Relaxed structures from a DFT study of the gas-phase silylation WBr5 + Si2H6 → W(SiH3)Br4 + SiH3Br

They can include metastable forms and fragments. Learned potentials proposed many of the starting structures.

A free molecule (4 Br, 3 H, 1 Si and 1 W atoms, doublet), relaxed in ωB97X-D3(BJ):
9
pbc="F F F"
W 0.809 0.738 0.375
Br 0.4 1.894 2.435
Br 1.339 -1.302 1.563
Br -0.744 2.178 -0.798
Br 2.792 1.094 -0.838
Si -0.88 -0.92 -0.582
H -1.953 -0.876 0.446
H -0.344 -2.297 -0.7
H -1.419 -0.51 -1.9

The products' complex (5 Br, 6 H, 2 Si and 1 W atoms, doublet), relaxed in ωB97X-D3(BJ):
14
pbc="F F F"
W -0.741 1.107 -1.245
Br -1.87 1.735 -3.267
Br 0.939 -0.57 -1.861
Br 1.035 2.778 -1.044
Br -1.925 2.139 0.614
Br 0.067 -0.962 2.134
Si -1.532 -0.826 -0.074
H -1.178 -2.213 -0.432
H -2.124 -0.168 -1.454
H -2.665 -0.822 0.873
Si 2.207 -0.595 1.498
H 2.932 -0.547 2.785
H 2.234 0.694 0.789
H 2.62 -1.751 0.683
